Relaxed point defects in TeZnSe3Mg3 (P3m1)

Each is one defect in a periodic cell, named by the atoms that it adds and removes. Nearby atoms may have rearranged, and its site needn't be the most stable one. Unless it was free, the lattice is the bulk crystal's, which may come from another functional.

Te in place of one Zn atom (Mg21Se21Te8Zn6, charge +1, atomic moments summing to 0.6 μB), loosely relaxed in r2SCAN+rVV10:
56
Lattice="-8.4748 -7.3394 0 -10.5935 3.6697 0 0 0 -13.7229" pbc="T T T"
Te -14.874 -3.688 -13.697
Te -8.443 -0.059 -13.686
Te -12.765 0.029 -13.681
Te -4.221 0.057 -13.684
Te -8.464 -4.846 -13.278
Zn -12.785 -4.887 -12.684
Zn -14.774 -1.316 -12.651
Zn -6.313 -1.166 -12.688
Zn -2.2 -1.22 -12.675
Zn -10.609 -1.104 -12.692
Zn -8.408 2.365 -12.682
Se -12.705 -4.882 -10.273
Se -6.344 -1.252 -10.274
Se -10.603 -1.234 -10.279
Se -2.112 -1.22 -10.265
Se -8.483 2.432 -10.271
Se -14.846 -1.232 -10.25
Se -8.479 -4.903 -10.016
Mg -14.837 -3.689 -9.49
Mg -12.715 -0.003 -9.504
Mg -8.471 -0.023 -9.511
Mg -4.237 0.001 -9.503
Mg -10.595 -3.67 -9.425
Mg -6.363 -3.683 -9.409
Mg -10.591 3.657 -9.424
Se -8.464 -0.016 -6.953
Se -14.841 -3.685 -6.937
Se -10.626 -3.644 -6.859
Se -12.71 -0.001 -6.947
Se -4.234 0.007 -6.947
Se -10.595 3.619 -6.862
Se -6.318 -3.659 -6.845
Mg -8.479 -4.903 -6.221
Mg -12.736 -4.902 -6.142
Mg -14.793 -1.25 -6.149
Mg -10.591 -1.184 -6.144
Mg -6.344 -1.195 -6.143
Mg -2.149 -1.241 -6.143
Mg -8.458 2.414 -6.141
Se -12.737 -4.914 -3.575
Se -8.48 -4.9 -3.591
Se -14.785 -1.258 -3.583
Se -10.59 -1.166 -3.576
Se -6.362 -1.188 -3.575
Se -2.166 -1.236 -3.575
Se -8.451 2.433 -3.574
Mg -6.324 -3.668 -3.01
Mg -10.618 -3.641 -2.984
Mg -10.604 3.632 -2.943
Mg -14.831 -3.684 -2.8
Mg -12.716 0.006 -2.787
Mg -8.47 0.006 -2.782
Mg -4.247 0 -2.783
Te -6.012 -3.523 -0.16
Te -10.884 -3.457 -0.144
Te -10.581 3.314 -0.112

Te in place of one Zn atom (Mg21Se21Te8Zn6, charge +3, atomic moments summing to 0.6 μB), loosely relaxed in r2SCAN+rVV10:
56
Lattice="-8.4748 -7.3394 0 -10.5935 3.6697 0 0 0 -13.7229" pbc="T T T"
Te -8.466 -4.881 -12.881
Zn -12.817 -4.983 -12.685
Zn -2.212 -1.278 -12.673
Zn -10.577 -1.07 -12.679
Zn -6.371 -1.061 -12.68
Zn -8.329 2.406 -12.682
Zn -14.721 -1.312 -12.645
Se -12.717 -4.909 -10.291
Se -14.825 -1.242 -10.261
Se -10.59 -1.199 -10.287
Se -6.366 -1.207 -10.287
Se -2.141 -1.229 -10.28
Se -8.452 2.445 -10.288
Se -8.48 -4.888 -10.192
Mg -12.715 -0.001 -9.465
Mg -8.473 0.006 -9.455
Mg -4.246 -0.002 -9.455
Mg -10.593 3.549 -9.458
Mg -14.823 -3.687 -9.449
Mg -10.698 -3.606 -9.448
Mg -6.263 -3.611 -9.441
Se -8.473 -7.327 -6.926
Se -14.822 -3.673 -6.913
Se -10.581 -3.681 -6.914
Se -6.372 -3.677 -6.909
Se -12.713 -0.003 -6.925
Se -8.481 0.002 -6.918
Se -4.241 -0.01 -6.918
Mg -14.824 -1.228 -6.157
Mg -10.597 -1.216 -6.155
Mg -2.123 -1.229 -6.16
Mg -8.465 2.447 -6.158
Mg -12.716 -4.908 -6.15
Mg -8.476 -4.899 -6.106
Mg -6.364 -1.212 -6.15
Se -12.724 -4.906 -3.572
Se -14.826 -1.237 -3.579
Se -10.599 -1.214 -3.577
Se -6.363 -1.214 -3.572
Se -2.135 -1.234 -3.582
Se -8.47 2.44 -3.583
Se -8.479 -4.907 -3.502
Mg -10.617 -3.662 -2.986
Mg -6.34 -3.663 -2.989
Mg -10.599 3.626 -2.955
Mg -14.837 -3.679 -2.879
Mg -12.72 -0.005 -2.885
Mg -8.481 -0.001 -2.881
Mg -4.24 -0.008 -2.874
Te -14.806 -3.664 -0.026
Te -10.799 -3.543 -0.043
Te -6.137 -3.539 -0.043
Te -12.728 -0.015 -0.026
Te -8.489 0.009 -0.032
Te -4.223 -0.028 -0.025
Te -10.575 3.382 -0.038

Mg in place of one Se atom (Mg22Se20Te7Zn7, charge +2), relaxed in r2SCAN+rVV10:
56
Lattice="-8.4748 -7.3394 0 -10.5935 3.6697 0 0 0 -13.7229" pbc="T T T"
Te -14.77 -3.681 -13.67
Te -8.499 0.044 -13.666
Te -4.269 -0.041 -13.683
Te -10.583 -3.666 -13.578
Te -6.355 -3.673 -13.585
Te -12.713 -0.006 -13.649
Te -10.594 3.663 -13.558
Zn -12.731 -4.985 -12.682
Zn -14.765 -1.281 -12.674
Zn -2.203 -1.248 -12.682
Zn -10.574 -1.129 -12.662
Zn -6.412 -1.139 -12.684
Zn -8.366 2.466 -12.682
Mg -8.468 -4.878 -11.773
Se -12.645 -4.928 -10.246
Se -10.599 -1.262 -10.233
Se -6.405 -1.259 -10.247
Se -14.885 -1.205 -10.244
Se -2.1 -1.194 -10.247
Se -8.453 2.503 -10.247
Mg -14.768 -3.663 -9.459
Mg -12.726 0.005 -9.465
Mg -8.502 0.034 -9.465
Mg -4.262 -0.043 -9.454
Mg -8.462 -7.304 -9.441
Mg -10.512 -3.716 -9.439
Mg -6.443 -3.705 -9.437
Se -8.473 -7.306 -6.88
Se -14.809 -3.667 -6.897
Se -10.553 -3.688 -6.874
Se -6.39 -3.689 -6.872
Se -12.712 0.003 -6.903
Se -8.486 0.019 -6.901
Se -4.245 -0.018 -6.893
Mg -12.707 -4.91 -6.123
Mg -8.472 -4.897 -6.07
Mg -14.819 -1.225 -6.117
Mg -10.593 -1.208 -6.119
Mg -6.377 -1.21 -6.12
Mg -2.126 -1.228 -6.11
Mg -8.453 2.459 -6.115
Se -12.719 -4.903 -3.541
Se -14.818 -1.236 -3.532
Se -10.594 -1.202 -3.534
Se -6.37 -1.209 -3.538
Se -2.137 -1.231 -3.525
Se -8.463 2.448 -3.53
Se -8.478 -4.895 -3.344
Mg -14.825 -3.678 -2.763
Mg -10.711 -3.599 -2.753
Mg -6.24 -3.604 -2.759
Mg -12.715 -0.004 -2.751
Mg -8.477 0.006 -2.758
Mg -4.249 -0.001 -2.769
Mg -10.598 3.531 -2.74
Zn -8.472 -4.895 -0.855

Mg in place of one Se atom (Mg22Se20Te7Zn7, charge +4), relaxed in r2SCAN+rVV10:
56
Lattice="-8.4748 -7.3394 0 -10.5935 3.6697 0 0 0 -13.7229" pbc="T T T"
Te -14.791 -3.698 -13.668
Te -4.244 -0.054 -13.668
Te -8.487 -0.002 -13.658
Te -10.581 3.634 -13.672
Te -6.383 -3.72 -13.586
Te -12.703 -0.032 -13.625
Te -10.535 -3.724 -13.54
Zn -8.384 2.418 -12.755
Zn -12.753 -4.985 -12.741
Zn -14.766 -1.298 -12.733
Zn -2.171 -1.26 -12.746
Zn -10.564 -1.164 -12.7
Zn -6.38 -1.168 -12.748
Mg -8.439 -5.028 -12.231
Se -12.737 -4.866 -10.293
Se -14.841 -1.285 -10.285
Se -10.551 -1.153 -10.262
Se -6.319 -1.212 -10.296
Se -2.164 -1.159 -10.296
Se -8.489 2.448 -10.301
Mg -12.738 0.026 -9.592
Mg -14.885 -3.719 -9.423
Mg -8.389 -0.005 -9.446
Mg -4.248 0.08 -9.424
Mg -11.235 -3.262 -9.136
Mg -5.719 -3.316 -9.127
Mg -10.613 2.862 -9.076
Se -12.711 0.023 -7.004
Se -14.788 -3.656 -6.885
Se -4.265 -0.007 -6.885
Se -8.494 0.055 -6.905
Se -10.61 -3.63 -6.765
Se -6.326 -3.645 -6.747
Se -10.603 3.649 -6.721
Mg -8.475 -4.874 -6.247
Mg -14.745 -1.238 -6.05
Mg -10.602 -1.12 -6.054
Mg -12.737 -4.932 -6.025
Mg -2.208 -1.261 -6.036
Mg -6.401 -1.137 -6.031
Mg -8.387 2.461 -6.022
Se -12.725 -4.907 -3.474
Se -8.486 -4.869 -3.511
Se -2.188 -1.252 -3.488
Se -14.786 -1.24 -3.496
Se -10.606 -1.161 -3.496
Se -6.386 -1.179 -3.479
Se -8.436 2.445 -3.476
Mg -10.616 3.547 -2.966
Mg -10.705 -3.579 -2.851
Mg -6.239 -3.605 -2.901
Mg -14.82 -3.668 -2.733
Mg -12.718 0.003 -2.695
Mg -8.491 0.016 -2.719
Mg -4.263 0.004 -2.729
Zn -8.461 -4.911 -1.121

Mg in place of one Se atom (Mg22Se20Te7Zn7, charge -2), relaxed in r2SCAN+rVV10:
56
Lattice="-8.4748 -7.3394 0 -10.5935 3.6697 0 0 0 -13.7229" pbc="T T T"
Te -10.579 -3.656 -13.654
Te -8.489 -0.113 -13.701
Te -12.79 -0.045 -13.685
Te -4.246 0.046 -13.69
Te -14.813 -3.687 -13.65
Te -6.438 -3.69 -13.612
Zn -2.089 -1.228 -12.865
Zn -8.49 2.363 -12.883
Zn -12.659 -4.842 -12.677
Zn -14.924 -1.213 -12.698
Zn -10.665 -1.227 -12.7
Zn -6.315 -1.233 -12.72
Zn -8.572 -4.673 -12.07
Mg -8.416 -7.005 -10.825
Se -2.062 -1.203 -10.386
Se -8.42 2.419 -10.41
Se -10.754 -1.138 -10.26
Se -6.249 -1.04 -10.279
Se -12.461 -4.71 -10.239
Se -15.138 -1.149 -10.249
Mg -6.993 -3.554 -10.029
Mg -9.93 -3.637 -9.799
Mg -14.789 -3.648 -9.636
Mg -12.93 0.049 -9.598
Mg -8.522 -0.026 -9.636
Mg -4.085 0.148 -9.603
Mg -8.13 -5.654 -8.334
Se -14.803 -3.682 -7.01
Se -10.494 -3.728 -6.95
Se -12.772 0.005 -6.982
Se -8.495 0.008 -7.008
Se -4.232 -0.007 -6.993
Se -6.449 -3.762 -6.86
Mg -10.623 -1.248 -6.261
Se -8.452 -7.222 -6.221
Mg -12.659 -4.887 -6.208
Mg -6.374 -1.26 -6.232
Mg -14.875 -1.242 -6.145
Mg -2.167 -1.24 -6.109
Mg -8.391 2.415 -6.106
Mg -8.512 -4.634 -5.595
Se -12.682 -4.911 -3.613
Se -14.842 -1.296 -3.56
Se -6.361 -1.253 -3.618
Se -10.621 -1.223 -3.65
Se -2.246 -1.312 -3.54
Se -8.336 2.339 -3.538
Se -8.487 -4.835 -3.15
Mg -10.582 3.554 -3.093
Mg -8.485 -0.088 -2.753
Mg -14.769 -3.718 -2.706
Mg -10.679 -3.606 -2.667
Mg -6.269 -3.641 -2.653
Mg -12.739 -0.066 -2.742
Mg -4.289 0.004 -2.749
Te -10.57 3.551 -0.206

Mg in place of one Se atom (Mg22Se20Te7Zn7, charge -4), loosely relaxed in r2SCAN+rVV10:
56
Lattice="-8.4748 -7.3394 0 -10.5935 3.6697 0 0 0 -13.7229" pbc="T T T"
Te -6.354 -3.753 -13.715
Te -14.762 -3.734 -13.671
Te -8.411 -0.179 -13.68
Te -12.604 -0.117 -13.711
Te -4.174 0.07 -13.66
Te -10.362 -3.847 -13.532
Zn -2.056 -1.284 -12.914
Zn -8.451 2.315 -12.912
Zn -6.211 -1.318 -12.778
Zn -14.798 -1.213 -12.82
Zn -10.533 -1.42 -12.656
Zn -12.576 -4.784 -12.583
Zn -8.792 -4.698 -11.141
Mg -8.465 -7.249 -11.002
Se -2.102 -1.321 -10.434
Se -14.752 -1.178 -10.366
Se -8.558 2.183 -10.449
Mg -6.532 -3.713 -10.344
Se -6.096 -1.137 -10.312
Se -12.912 -4.695 -10.174
Se -10.6 -1.305 -10.216
Mg -15.212 -3.572 -9.618
Mg -8.377 -0.235 -9.62
Mg -12.664 -0.015 -9.564
Mg -4 0.205 -9.611
Mg -10.461 -3.864 -9.366
Mg -8.136 -5.54 -8.85
Se -14.959 -3.608 -6.993
Se -8.465 0.03 -6.984
Se -12.801 0.092 -6.956
Se -4.248 0.108 -6.986
Se -6.398 -3.597 -6.826
Se -10.812 -3.457 -6.727
Se -8.524 -7.259 -6.515
Mg -14.92 -1.167 -6.155
Mg -6.335 -1.188 -6.151
Mg -12.846 -4.809 -6.136
Mg -8.618 -4.666 -6.07
Mg -2.199 -1.157 -6.112
Mg -10.649 -1.032 -6.111
Mg -8.519 2.457 -6.127
Se -12.696 -4.875 -3.55
Se -14.808 -1.259 -3.57
Se -6.368 -1.157 -3.553
Se -8.379 2.425 -3.553
Se -8.512 -4.787 -3.479
Se -10.595 -1.154 -3.538
Se -2.25 -1.248 -3.534
Mg -0.015 -0.01 -3.094
Mg -6.306 -3.627 -2.762
Mg -14.777 -3.677 -2.703
Mg -12.732 -0.009 -2.734
Mg -8.483 0.012 -2.705
Mg -4.287 0.05 -2.691
Mg -10.631 -3.598 -2.565
Te -10.523 3.562 -0.227

Mg in place of one Se atom (Mg22Se20Te7Zn7, charge +1, atomic moments summing to 0.3 μB), relaxed in r2SCAN+rVV10:
56
Lattice="-8.4748 -7.3394 0 -10.5935 3.6697 0 0 0 -13.7229" pbc="T T T"
Te -14.802 -3.661 -13.676
Te -10.691 -3.604 -13.695
Te -8.489 0.037 -13.658
Te -6.382 -3.682 -13.579
Te -12.733 0.035 -13.631
Te -4.285 -0.043 -13.639
Te -8.481 -7.305 -13.548
Zn -12.756 -4.961 -12.673
Zn -10.591 -1.117 -12.664
Zn -8.385 2.468 -12.671
Zn -14.78 -1.268 -12.646
Zn -6.425 -1.174 -12.619
Zn -2.184 -1.204 -12.622
Mg -8.586 -4.809 -11.642
Se -12.689 -4.944 -10.246
Se -6.36 -1.433 -10.199
Se -14.782 -1.186 -10.225
Se -10.609 -1.174 -10.241
Se -1.98 -1.066 -10.202
Se -8.393 2.387 -10.247
Mg -10.513 -3.675 -9.582
Mg -14.782 -3.656 -9.494
Mg -8.422 -0.059 -9.478
Mg -4.25 -0.079 -9.485
Mg -12.682 0.126 -9.475
Mg -8.216 -7.096 -9.439
Mg -6.521 -4.022 -9.437
Se -10.548 -3.696 -6.954
Se -14.821 -3.671 -6.915
Se -6.391 -3.708 -6.854
Se -12.717 0.006 -6.905
Se -8.466 0.003 -6.903
Se -4.243 -0.032 -6.911
Se -8.463 -7.329 -6.848
Mg -12.7 -4.912 -6.187
Mg -10.591 -1.225 -6.17
Mg -8.484 -4.911 -6.071
Mg -14.823 -1.232 -6.123
Mg -6.364 -1.234 -6.127
Mg -2.121 -1.229 -6.108
Mg -8.453 2.443 -6.104
Se -12.745 -4.924 -3.596
Se -10.602 -1.181 -3.581
Se -14.814 -1.238 -3.531
Se -6.366 -1.222 -3.537
Se -2.148 -1.223 -3.516
Se -8.472 2.439 -3.514
Se -8.498 -4.889 -3.331
Mg -14.826 -3.684 -2.764
Mg -10.753 -3.586 -2.81
Mg -8.477 -0.011 -2.751
Mg -6.254 -3.622 -2.737
Mg -12.716 0.003 -2.736
Mg -4.259 -0.002 -2.738
Mg -10.606 3.545 -2.713
Zn -8.538 -4.846 -0.79

Mg in place of one Se atom (Mg22Se20Te7Zn7, charge -1, atomic moments summing to 0.3 μB), relaxed in r2SCAN+rVV10:
56
Lattice="-8.4748 -7.3394 0 -10.5935 3.6697 0 0 0 -13.7229" pbc="T T T"
Te -14.818 -3.648 -13.671
Te -10.625 -3.623 -13.683
Te -8.503 -0.055 -13.696
Te -12.757 -0.009 -13.695
Te -4.259 0.051 -13.694
Te -6.399 -3.645 -13.625
Zn -8.483 2.417 -12.852
Zn -2.109 -1.209 -12.837
Zn -12.694 -4.845 -12.699
Zn -14.879 -1.187 -12.705
Zn -10.651 -1.204 -12.697
Zn -6.339 -1.187 -12.71
Zn -8.566 -4.523 -12.191
Mg -8.444 -6.962 -10.819
Se -2.057 -1.195 -10.361
Se -8.444 2.469 -10.38
Se -12.508 -4.808 -10.256
Se -15.048 -1.16 -10.258
Se -10.676 -1.239 -10.255
Se -6.345 -1.158 -10.263
Mg -6.91 -3.724 -10.013
Mg -10.011 -3.806 -9.824
Mg -14.776 -3.656 -9.614
Mg -12.824 0.027 -9.591
Mg -8.534 0.029 -9.606
Mg -4.166 0.044 -9.595
Mg -8.073 -5.825 -8.26
Se -10.472 -3.75 -7.026
Se -6.479 -3.778 -6.968
Se -14.816 -3.69 -6.999
Se -12.758 0.008 -6.985
Se -8.498 0.022 -6.993
Se -4.234 -0.032 -6.991
Mg -10.618 -1.265 -6.282
Mg -6.385 -1.269 -6.255
Se -8.449 -7.236 -6.159
Mg -12.652 -4.897 -6.243
Mg -14.881 -1.233 -6.191
Mg -2.172 -1.251 -6.072
Mg -8.38 2.403 -6.032
Mg -8.515 -4.624 -5.607
Se -10.622 -1.226 -3.672
Se -12.687 -4.904 -3.644
Se -14.853 -1.27 -3.598
Se -6.36 -1.25 -3.645
Se -2.217 -1.287 -3.491
Se -8.37 2.354 -3.461
Se -8.479 -4.794 -3.154
Mg -10.584 3.621 -3.039
Mg -12.736 -0.066 -2.767
Mg -8.486 -0.102 -2.762
Mg -4.295 0.014 -2.764
Mg -14.768 -3.694 -2.739
Mg -10.692 -3.6 -2.7
Mg -6.258 -3.619 -2.663
Te -8.468 -7.292 -0.049

Mg in place of one Se atom (Mg22Se20Te7Zn7, charge -3, atomic moments summing to 0.3 μB), loosely relaxed in r2SCAN+rVV10:
56
Lattice="-8.4748 -7.3394 0 -10.5935 3.6697 0 0 0 -13.7229" pbc="T T T"
Te -14.793 -3.764 -13.661
Te -12.776 -0.217 -13.661
Te -10.435 -3.859 -13.593
Te -6.503 -3.868 -13.615
Te -8.441 -0.25 -13.648
Te -4.267 -0.043 -13.641
Zn -2.125 -1.381 -12.955
Zn -8.425 2.234 -12.917
Zn -12.613 -4.876 -12.685
Zn -6.286 -1.459 -12.684
Zn -10.62 -1.426 -12.697
Zn -14.97 -1.277 -12.689
Mg -8.439 -7.144 -11.446
Zn -8.492 -4.567 -11.209
Se -2.044 -1.226 -10.451
Se -8.517 2.404 -10.429
Se -10.657 -1.172 -10.255
Se -12.677 -4.708 -10.241
Se -14.971 -1.14 -10.239
Se -6.211 -1.137 -10.241
Mg -14.927 -3.621 -9.627
Mg -12.796 0.038 -9.602
Mg -8.446 -0.027 -9.648
Mg -4.066 0.156 -9.628
Mg -6.735 -3.636 -9.454
Mg -10.26 -3.656 -9.442
Mg -8.541 -6.027 -8.909
Se -14.854 -3.6 -6.994
Se -12.743 0.103 -6.979
Se -8.446 0.06 -7.003
Se -4.199 0.15 -6.994
Se -6.262 -3.488 -6.831
Se -10.681 -3.434 -6.816
Se -8.478 -7.317 -6.32
Mg -8.484 -4.648 -6.2
Mg -12.715 -4.763 -6.142
Mg -14.824 -1.161 -6.149
Mg -2.231 -1.187 -6.08
Mg -6.299 -1.071 -6.115
Mg -10.609 -1.025 -6.099
Mg -8.389 2.447 -6.106
Se -12.673 -4.849 -3.554
Se -8.47 -4.734 -3.579
Se -14.841 -1.222 -3.566
Se -6.373 -1.175 -3.534
Se -2.287 -1.241 -3.522
Se -10.619 -1.133 -3.52
Se -8.317 2.41 -3.545
Mg -8.472 -7.325 -3.435
Mg -14.759 -3.636 -2.704
Mg -12.759 0.009 -2.7
Mg -8.486 0.011 -2.677
Mg -4.31 0.071 -2.683
Mg -10.58 -3.605 -2.631
Mg -6.334 -3.632 -2.647
Te -10.556 3.292 -0.414

Mg in place of one Te atom (Mg22Se21Te6Zn7, charge +2), relaxed in r2SCAN+rVV10:
56
Lattice="-8.4748 -7.3394 0 -10.5935 3.6697 0 0 0 -13.7229" pbc="T T T"
Te -10.765 -3.737 -13.685
Te -6.359 -3.682 -13.685
Te -12.673 0.042 -13.71
Te -8.414 0.029 -13.7
Te -15.151 -3.74 -13.573
Te -3.896 -0.059 -13.585
Zn -10.552 -1.268 -12.81
Zn -6.108 -1.206 -12.759
Zn -12.932 -4.977 -12.707
Zn -14.858 -1.299 -12.703
Zn -1.393 -1.11 -12.685
Zn -9.171 2.56 -12.691
Zn -8.562 -4.416 -12.576
Se -12.772 -4.888 -10.269
Se -14.791 -1.202 -10.274
Se -10.562 -1.217 -10.347
Se -6.329 -1.182 -10.321
Se -2.017 -1.198 -10.282
Se -8.58 2.474 -10.275
Se -8.491 -4.875 -10.224
Mg -14.892 -3.671 -9.527
Mg -10.666 -3.639 -9.525
Mg -6.318 -3.625 -9.541
Mg -12.654 0.012 -9.513
Mg -8.469 0.012 -9.521
Mg -4.185 0 -9.535
Mg -8.479 -7.315 -9.361
Se -6.311 -3.653 -6.973
Se -10.676 -3.648 -6.953
Se -14.882 -3.722 -6.929
Se -8.449 -0.055 -6.919
Se -12.712 -0.028 -6.914
Se -4.167 -0.005 -6.934
Se -8.47 -7.305 -6.676
Mg -8.492 -4.662 -6.189
Mg -14.841 -1.277 -6.167
Mg -6.28 -1.223 -6.16
Mg -12.75 -4.908 -6.115
Mg -2.18 -1.316 -6.063
Mg -10.592 -1.23 -6.123
Mg -8.416 2.331 -6.075
Mg -8.465 -7.164 -4.039
Se -8.512 -4.723 -3.595
Se -14.904 -1.329 -3.583
Se -6.182 -1.24 -3.572
Se -12.793 -4.909 -3.527
Se -10.582 -1.214 -3.536
Se -8.623 2.363 -3.355
Se -1.97 -1.275 -3.349
Mg -10.692 -3.665 -2.766
Mg -6.331 -3.667 -2.775
Mg -12.8 -0.18 -2.803
Mg -8.347 -0.213 -2.784
Mg -14.894 -3.716 -2.627
Mg -4.155 0.034 -2.619
Mg -10.566 1.888 -1.289

Mg in place of one Te atom (Mg22Se21Te6Zn7, charge +4), loosely relaxed in r2SCAN+rVV10:
56
Lattice="-8.4748 -7.3394 0 -10.5935 3.6697 0 0 0 -13.7229" pbc="T T T"
Zn -12.938 -4.752 -12.838
Zn -6.273 -1.21 -12.823
Zn -8.33 -4.257 -12.695
Zn -14.766 -1.261 -12.738
Zn -10.507 -1.255 -12.721
Zn -2.571 -1.683 -12.648
Zn -8.062 2.117 -12.607
Mg -10.695 -6.065 -11.698
Se -8.589 -4.985 -10.39
Se -12.648 -4.94 -10.36
Se -6.357 -1.276 -10.39
Se -2.095 -1.085 -10.355
Se -14.793 -1.217 -10.337
Se -10.574 -1.191 -10.323
Se -8.405 2.41 -10.285
Mg -6.318 -3.689 -9.536
Mg -14.795 -3.635 -9.496
Mg -8.432 -0.061 -9.477
Mg -12.687 -0.017 -9.501
Mg -10.621 -3.552 -9.389
Mg -4.366 -0.058 -9.392
Mg -10.459 3.595 -9.37
Se -14.752 -3.687 -6.982
Se -6.32 -3.698 -7.014
Se -8.428 -0.064 -6.954
Se -12.664 -0.009 -6.984
Se -10.563 -3.685 -6.9
Se -4.215 -0.017 -6.903
Se -10.538 3.646 -6.831
Mg -8.42 -4.843 -6.157
Mg -2.13 -1.277 -6.156
Mg -14.789 -1.235 -6.213
Mg -8.342 2.367 -6.208
Mg -12.675 -4.91 -6.129
Mg -6.325 -1.274 -6.146
Mg -10.559 -1.226 -6.143
Mg -10.511 3.63 -3.659
Se -12.666 -4.913 -3.566
Se -8.409 -4.888 -3.576
Se -10.539 -1.262 -3.573
Se -6.288 -1.252 -3.581
Se -2.081 -1.269 -3.576
Se -14.774 -1.237 -3.646
Se -8.367 2.379 -3.632
Mg -14.779 -3.67 -2.96
Mg -10.547 -3.709 -2.928
Mg -6.274 -3.693 -2.923
Mg -12.66 -0.048 -2.93
Mg -8.416 -0.05 -2.911
Mg -4.18 -0.018 -2.939
Te -6.193 -3.652 -0.084
Te -14.985 -3.626 -0.102
Te -12.622 -0.141 -0.073
Te -8.436 -0.082 -0.068
Te -10.619 -3.757 -0.012
Te -4.1 0.059 -0.024

Mg in place of one Te atom (Mg22Se21Te6Zn7, charge -2), relaxed in r2SCAN+rVV10:
56
Lattice="-8.4748 -7.3394 0 -10.5935 3.6697 0 0 0 -13.7229" pbc="T T T"
Te -8.353 -0.185 -13.715
Te -12.689 0.18 -13.651
Te -15.143 -3.79 -13.627
Te -6.521 -3.849 -13.616
Te -3.922 -0.129 -13.636
Zn -12.889 -5.018 -12.889
Zn -14.77 -1.241 -12.925
Zn -10.647 -1.226 -12.887
Zn -6.133 -1.324 -12.829
Zn -0.865 -0.549 -12.589
Zn -9.217 2.069 -12.63
Zn -9.182 -5.419 -12.491
Se -12.732 -4.914 -10.375
Se -14.798 -1.25 -10.381
Se -10.586 -1.225 -10.371
Se -6.291 -1.23 -10.337
Se -2.031 -1.196 -10.298
Se -8.468 2.377 -10.155
Se -8.52 -4.831 -10.065
Mg -14.822 -3.687 -9.567
Mg -6.299 -3.672 -9.587
Mg -12.696 0.021 -9.6
Mg -4.168 -0.01 -9.565
Mg -10.686 -3.63 -9.514
Mg -8.444 -0.087 -9.532
Mg -19.042 -3.665 -9.437
Se -14.832 -3.675 -6.976
Se -6.297 -3.685 -6.992
Se -8.475 -0.14 -6.955
Se -12.74 -0.025 -6.99
Se -4.267 -0.015 -6.964
Se -10.728 -3.66 -6.945
Se -10.605 3.64 -6.875
Mg -8.511 -4.837 -6.348
Mg -8.455 2.352 -6.287
Mg -2.156 -1.255 -6.161
Mg -12.782 -4.936 -6.085
Mg -14.832 -1.255 -6.097
Mg -6.336 -1.285 -6.085
Mg -10.648 -1.235 -6.11
Se -8.567 -4.813 -3.796
Se -8.468 2.287 -3.744
Se -2.141 -1.268 -3.609
Se -12.813 -4.948 -3.522
Se -14.875 -1.285 -3.525
Se -10.655 -1.255 -3.549
Se -6.335 -1.323 -3.518
Mg -19.03 -3.646 -2.924
Mg -10.656 -3.728 -2.799
Mg -8.479 -0.083 -2.782
Mg -6.461 -3.806 -2.7
Mg -14.984 -3.748 -2.713
Mg -4.229 -0.062 -2.672
Mg -12.755 -0.02 -2.679
Mg -18.046 -3.018 -0.393
Te -10.781 -3.674 -0.003

Mg in place of one Te atom (Mg22Se21Te6Zn7, charge -4), loosely relaxed in r2SCAN+rVV10:
56
Lattice="-8.4748 -7.3394 0 -10.5935 3.6697 0 0 0 -13.7229" pbc="T T T"
Te -6.402 -3.739 -13.675
Te -3.96 -0.062 -13.654
Te -12.671 0.196 -13.662
Te -14.9 -3.773 -13.612
Te -10.344 -3.753 -13.61
Te -8.401 0.106 -13.618
Zn -12.621 -4.86 -13.009
Zn -14.743 -1.229 -13.034
Zn -10.586 -1.234 -13.028
Zn -6.229 -1.215 -13.029
Zn -9.179 2.843 -12.701
Zn -8.258 -5.816 -12.324
Zn -1.223 -0.74 -12.144
Se -12.72 -4.876 -10.402
Se -14.826 -1.249 -10.417
Se -10.632 -1.23 -10.409
Se -6.382 -1.198 -10.413
Se -8.534 2.44 -10.128
Se -8.427 -4.803 -9.612
Mg -14.847 -3.67 -9.604
Mg -8.518 -0.05 -9.602
Mg -10.679 -3.621 -9.523
Mg -6.199 -3.573 -9.522
Mg -12.738 -0.171 -9.454
Mg -0.111 -0.027 -9.52
Mg -4.429 0.105 -9.455
Se -2.331 -1.312 -9.433
Se -14.861 -3.627 -6.983
Se -8.512 -0.124 -6.981
Se -10.741 -3.655 -6.935
Se -6.12 -3.54 -6.934
Se -12.669 -0.228 -6.873
Se -4.469 0.177 -6.871
Mg -8.412 -4.768 -6.709
Mg -2.31 -1.306 -6.669
Se -10.587 3.634 -6.713
Mg -8.423 2.345 -6.263
Mg -12.804 -4.8 -5.999
Mg -14.807 -1.263 -6.003
Mg -10.561 -1.302 -5.99
Mg -6.401 -1.19 -5.979
Se -8.453 -4.647 -3.997
Se -2.332 -1.348 -3.973
Mg -8.618 -7.255 -3.68
Se -8.422 2.404 -3.699
Se -12.695 -4.863 -3.456
Se -14.849 -1.266 -3.462
Se -10.594 -1.225 -3.448
Se -6.366 -1.192 -3.44
Mg -10.479 -3.732 -2.663
Mg -6.423 -3.7 -2.711
Mg -4.147 -0.025 -2.699
Mg -12.73 0.066 -2.708
Mg -14.876 -3.715 -2.626
Mg -8.492 0.047 -2.626
Mg -8.691 -7.245 -0.782
